Relaxed structures: Fd-3m YRh2(111) on Pbcn W2C(010)

2 cells of YRh2(111) on 2 of W2C(010), with [10-1] along [001]; the film is strained by +2.7% and −1.8% in the plane and −0.2% along its normal. The learned potential PET-MAD placed the film on the substrate, for up to three pairs of terminations. DFT then relaxed up to 6 Å on each side of the interface, with the rest of the substrate held and the rest of the film rigid, and the same atoms of each slab alone.

The interface (16 C, 24 Rh, 32 W and 12 Y atoms), relaxed in r2SCAN+rVV10:
84
Lattice="0 5.1941 0 -9.4096 0 0 0 0 38.4" pbc="T T F"
C -7.061 1.294 7.161
C -2.356 1.294 7.161
W -5.804 2.858 7.502
W -1.1 2.858 7.502
W -8.311 4.918 7.504
W -3.607 4.918 7.504
W -5.789 0.4 8.725
W -1.085 0.4 8.725
W -8.322 2.187 8.726
W -3.617 2.187 8.726
C -7.056 3.89 8.733
C -2.351 3.89 8.733
C -4.705 1.295 10.315
C 0 1.295 10.315
W -5.922 3.035 10.32
W -1.218 3.035 10.32
W -8.194 4.747 10.317
W -3.489 4.747 10.317
W -5.921 0.425 11.795
W -1.216 0.425 11.795
W -8.195 2.166 11.795
W -3.49 2.166 11.795
C -4.705 3.893 11.791
C 0 3.893 11.791
W -5.852 3.026 13.338
W -1.145 3.027 13.332
W -8.27 4.764 13.333
W -3.562 4.762 13.332
C -7.054 1.289 13.354
C -2.348 1.291 13.354
W -5.843 0.415 14.825
W -1.133 0.421 14.827
W -8.281 2.159 14.812
W -3.576 2.161 14.815
C -7.078 3.891 14.837
C -2.365 3.891 14.836
C -9.397 1.282 16.406
C -4.692 1.291 16.391
W -5.932 3.009 16.371
W -1.212 3.007 16.363
W -8.171 4.758 16.434
W -3.464 4.769 16.41
W -5.963 0.376 17.703
W -1.253 0.369 17.729
W -8.181 2.238 17.791
W -3.472 2.273 17.764
C -4.758 3.907 17.952
C -0.064 3.897 17.967
Rh -5.894 2.693 19.164
Rh -1.355 2.795 19.151
Y -3.571 4.945 19.771
Y -8.239 4.688 20.001
Rh -8.264 2.06 20.329
Rh -3.557 2.33 21.075
Rh -5.928 0.991 21.284
Rh -1.219 1.081 21.27
Rh -1.279 3.773 21.521
Rh -5.879 3.621 21.562
Y -8.403 2.36 22.982
Y -3.65 4.93 22.993
Rh -2.191 2.301 23.458
Rh -6.911 4.982 23.456
Y -5.318 2.321 24.006
Y -0.62 4.964 24.077
Rh -7.738 1.044 25.631
Rh -3.034 1.044 25.629
Rh -0.684 2.344 25.627
Rh -7.739 3.641 25.629
Rh -3.033 3.641 25.631
Rh -5.388 4.941 25.627
Y -5.388 2.345 27.245
Y -0.683 4.942 27.245
Rh -8.559 2.345 27.848
Rh -3.854 4.942 27.848
Y -2.298 2.346 28.181
Y -7.003 4.943 28.181
Rh -9.364 1.022 29.928
Rh -4.666 1.065 29.927
Rh -6.972 2.343 29.911
Rh -4.659 3.619 29.928
Rh -9.371 3.662 29.927
Rh -2.267 4.94 29.911
Y -2.271 2.342 31.304
Y -6.975 4.939 31.304

The strained slab of Fd-3m YRh2(111) alone (24 Rh and 12 Y atoms), relaxed in r2SCAN+rVV10:
36
Lattice="0 5.1941 0 -9.4096 0 0 0 0 25.6" pbc="T T F"
Rh -5.3 2.334 6.786
Rh -0.595 4.931 6.786
Y -8.457 2.334 7.207
Y -3.752 4.931 7.207
Rh -6.119 1.029 8.858
Rh -1.414 1.041 8.859
Rh -3.769 2.334 8.881
Rh -6.119 3.638 8.859
Rh -1.414 3.626 8.858
Rh -8.474 4.931 8.881
Y -8.467 2.334 10.46
Y -3.763 4.931 10.46
Rh -2.216 2.334 11.002
Rh -6.921 4.931 11.002
Y -5.376 2.334 11.497
Y -0.671 4.931 11.497
Rh -3.02 1.034 13.148
Rh -0.669 2.335 13.146
Rh -7.725 3.631 13.148
Rh -5.374 4.932 13.146
Rh -7.723 1.035 13.15
Rh -3.019 3.632 13.15
Y -5.373 2.336 14.764
Y -0.668 4.933 14.764
Rh -8.544 2.336 15.367
Rh -3.839 4.933 15.367
Y -2.284 2.337 15.7
Y -6.988 4.934 15.7
Rh -9.349 1.013 17.447
Rh -4.652 1.056 17.446
Rh -6.957 2.334 17.431
Rh -4.644 3.61 17.447
Rh -9.357 3.653 17.446
Rh -2.253 4.931 17.431
Y -2.256 2.333 18.823
Y -6.961 4.93 18.823

The interface (16 C, 24 Rh, 32 W and 12 Y atoms), relaxed in r2SCAN+rVV10:
84
Lattice="0 5.1941 0 -9.4096 0 0 0 0 38.4" pbc="T T F"
C -7.062 3.896 7.064
C -2.357 3.896 7.064
W -6.066 0.396 7.351
W -1.361 0.396 7.351
W -8.04 2.192 7.354
W -3.335 2.192 7.354
C -4.706 1.294 8.691
C -0.001 1.294 8.691
W -5.897 3.009 8.699
W -1.192 3.009 8.699
W -8.216 4.775 8.7
W -3.511 4.775 8.7
W -5.91 0.425 10.221
W -1.205 0.425 10.221
W -8.207 2.167 10.218
W -3.502 2.167 10.218
C -4.705 3.893 10.207
C 0 3.893 10.207
W -5.844 3.02 11.732
W -1.139 3.02 11.732
W -8.271 4.77 11.734
W -3.566 4.77 11.734
C -7.057 1.299 11.758
C -2.352 1.299 11.758
W -5.843 0.409 13.229
W -8.256 2.169 13.241
C -7.049 3.889 13.212
C -2.361 3.899 13.224
W -1.164 0.429 13.26
W -3.551 2.171 13.251
C -4.709 1.286 14.77
C -0.007 1.294 14.775
W -5.918 3.013 14.787
W -1.206 3.023 14.768
W -8.208 4.761 14.754
W -3.491 4.768 14.802
W -8.19 2.16 16.242
W -5.899 0.391 16.262
W -1.181 0.486 16.334
W -3.541 2.179 16.267
C -9.406 3.912 16.253
C -4.71 3.881 16.334
W -1.347 3.164 17.648
W -6.015 2.97 17.74
W -8.122 4.597 17.734
C -7.057 1.191 17.841
W -3.483 4.896 17.771
C -2.336 1.39 17.931
Rh -5.704 0.262 19.088
Y -8.683 1.752 19.487
Rh -0.534 4.37 19.631
Y -3.687 2.403 19.724
Rh -6.586 3.89 20.965
Rh -4.178 5.164 21.264
Rh -1.71 1.155 21.41
Rh -6.457 1.335 21.45
Rh -8.95 2.869 21.732
Rh -2.002 3.754 21.657
Y -8.863 0.158 22.829
Y -4.264 2.648 22.962
Rh -2.733 0.117 23.575
Rh -7.231 2.757 23.582
Y -5.805 0.095 24.044
Y -1.121 2.704 24.146
Rh -1.085 0.137 25.71
Rh -8.14 1.433 25.711
Rh -3.434 1.434 25.713
Rh -5.789 2.734 25.71
Rh -8.139 4.031 25.713
Rh -3.435 4.03 25.711
Y -5.789 0.137 27.327
Y -1.084 2.735 27.327
Rh -8.96 0.138 27.93
Rh -4.255 2.735 27.93
Y -2.699 0.138 28.263
Y -7.404 2.735 28.263
Rh -7.373 0.136 29.994
Rh -5.06 1.411 30.011
Rh -0.362 1.455 30.009
Rh -2.668 2.733 29.994
Rh -0.355 4.008 30.011
Rh -5.067 4.052 30.009
Y -2.671 0.134 31.386
Y -7.376 2.731 31.386

The interface (16 C, 24 Rh, 32 W and 12 Y atoms), relaxed in r2SCAN+rVV10:
84
Lattice="0 5.1941 0 -9.4096 0 0 0 0 38.4" pbc="T T F"
C -7.062 3.896 7.444
C -2.357 3.896 7.444
W -6.066 0.396 7.73
W -1.361 0.396 7.73
W -8.04 2.192 7.733
W -3.335 2.192 7.733
C -4.706 1.294 9.07
C -0.001 1.294 9.07
W -5.897 3.009 9.078
W -1.192 3.009 9.078
W -8.216 4.775 9.079
W -3.511 4.775 9.079
W -5.91 0.425 10.6
W -1.205 0.425 10.6
W -8.207 2.167 10.597
W -3.502 2.167 10.597
C -4.705 3.893 10.587
C 0 3.893 10.587
C -7.057 1.299 12.137
C -2.352 1.299 12.137
W -5.844 3.02 12.111
W -1.139 3.02 12.111
W -8.271 4.77 12.113
W -3.566 4.77 12.113
W -5.857 0.432 13.63
W -1.15 0.416 13.624
W -8.258 2.19 13.615
W -3.542 2.167 13.636
C -7.047 3.899 13.594
C -2.361 3.898 13.601
C -0.007 1.305 15.148
W -1.202 3.019 15.137
W -8.203 4.78 15.136
C -4.69 1.313 15.154
W -5.894 3.04 15.166
W -3.497 4.782 15.167
W -1.21 0.396 16.637
W -8.196 2.211 16.615
W -5.875 0.465 16.66
W -3.538 2.111 16.731
C -9.392 3.921 16.656
C -4.661 3.9 16.683
W -1.221 2.872 18.029
W -8.062 4.829 18.042
W -6.024 3.251 18.125
W -3.367 4.636 18.15
C -7.085 1.45 18.22
C -2.329 1.182 18.377
Rh -8.575 2.147 19.468
Y -5.648 1.138 20.105
Y -0.892 4.982 20.092
Rh -4.455 3.975 20.349
Y -2.582 2.098 20.805
Y -7.35 3.96 21.158
Rh -0.301 2.896 22.436
Rh -7.371 1.487 22.52
Rh -2.645 4.289 22.482
Rh -4.935 2.756 22.648
Rh -5.017 0.162 22.667
Rh -0.276 0.334 22.716
Y -2.669 1.538 24.136
Y -7.395 4.085 24.295
Rh -5.931 1.476 24.704
Rh -1.131 4.065 24.673
Y -9.003 1.505 25.243
Y -4.298 4.102 25.243
Rh -6.647 0.217 26.88
Rh -1.946 0.183 26.883
Rh -4.332 1.501 26.873
Rh -6.651 2.78 26.883
Rh -1.942 2.814 26.88
Rh -9.037 4.098 26.873
Y -9.037 1.498 28.518
Y -4.332 4.095 28.518
Rh -2.769 1.502 28.96
Rh -7.473 4.099 28.96
Y -5.94 1.499 29.869
Y -1.235 4.096 29.869
Rh -8.297 0.204 31.03
Rh -3.591 0.197 31.026
Rh -1.203 1.496 31.026
Rh -8.296 2.794 31.026
Rh -3.593 2.801 31.03
Rh -5.907 4.093 31.026

The strained slab of Fd-3m YRh2(111) alone (24 Rh and 12 Y atoms), relaxed in r2SCAN+rVV10:
36
Lattice="0 5.1941 0 -9.4096 0 0 0 0 25.6" pbc="T T F"
Y -5.704 1.593 7.199
Y -0.999 4.191 7.199
Rh -8.887 1.593 7.653
Rh -4.182 4.19 7.653
Y -2.626 1.594 8.409
Y -7.33 4.191 8.409
Rh -4.984 0.287 9.827
Rh -0.279 0.303 9.828
Rh -7.351 1.595 9.829
Rh -4.983 2.901 9.828
Rh -0.28 2.885 9.827
Rh -2.646 4.191 9.829
Y -2.634 1.595 11.571
Y -7.338 4.192 11.571
Rh -5.792 1.595 11.958
Rh -1.087 4.192 11.958
Y -8.941 1.596 12.525
Y -4.236 4.193 12.525
Rh -6.585 0.308 14.162
Rh -1.884 0.274 14.164
Rh -4.271 1.592 14.155
Rh -6.589 2.871 14.164
Rh -1.881 2.905 14.162
Rh -8.976 4.189 14.155
Y -8.975 1.589 15.8
Y -4.271 4.186 15.8
Rh -2.707 1.593 16.241
Rh -7.412 4.19 16.241
Y -5.878 1.59 17.151
Y -1.173 4.187 17.151
Rh -8.236 0.295 18.311
Rh -3.529 0.288 18.307
Rh -1.141 1.587 18.308
Rh -8.234 2.885 18.307
Rh -3.531 2.892 18.311
Rh -5.846 4.184 18.308
